Relaxed crystal structures

Zr4SiN2 (Cmcm), relaxed in r2SCAN:
{"group": "Cmcm", "cell": {"a": 3.429, "b": 10.951, "c": 11.455}, "sites": [["Zr", "4a", 0, 0, 0], ["Zr", "4c", 0, 0.425, 0.25], ["Zr", "8f", 0, 0.2677, 0.6082], ["Si", "4c", 0, 0.1073, 0.25], ["N", "8f", 0, 0.3659, 0.0623]]}

ZrTi4N2 (R-3m), relaxed in r2SCAN:
{"group": "R-3m", "cell": {"a": 3.007, "c": 37.356}, "sites": [["Zr", "3a", 0, 0, 0], ["Ti", "6c", 0, 0, 0.1334], ["Ti", "6c", 0, 0, 0.4053], ["N", "6c", 0, 0, 0.2312]]}

Zr4GeN2 (Cmcm), relaxed in r2SCAN:
{"group": "Cmcm", "cell": {"a": 3.462, "b": 10.982, "c": 11.467}, "sites": [["Zr", "4a", 0, 0, 0], ["Zr", "4c", 0, 0.4246, 0.25], ["Zr", "8f", 0, 0.2638, 0.606], ["Ge", "4c", 0, 0.1101, 0.25], ["N", "8f", 0, 0.3671, 0.0628]]}

Hf4SiN2H (Cmcm), relaxed in r2SCAN:
{"group": "Cmcm", "cell": {"a": 3.367, "b": 11.046, "c": 11.215}, "sites": [["Hf", "4a", 0, 0, 0], ["Hf", "4c", 0, 0.4284, 0.25], ["Hf", "8f", 0, 0.2729, 0.608], ["Si", "4c", 0, 0.1059, 0.25], ["N", "8f", 0, 0.3653, 0.0641], ["H", "4c", 0, 0.8324, 0.25]]}

Zr4SiN2H (Cmcm), relaxed in r2SCAN:
{"group": "Cmcm", "cell": {"a": 3.432, "b": 11.162, "c": 11.394}, "sites": [["Zr", "4a", 0, 0, 0], ["Zr", "4c", 0, 0.429, 0.25], ["Zr", "8f", 0, 0.27, 0.6072], ["Si", "4c", 0, 0.1076, 0.25], ["N", "8f", 0, 0.3659, 0.064], ["H", "4c", 0, 0.8348, 0.25]]}
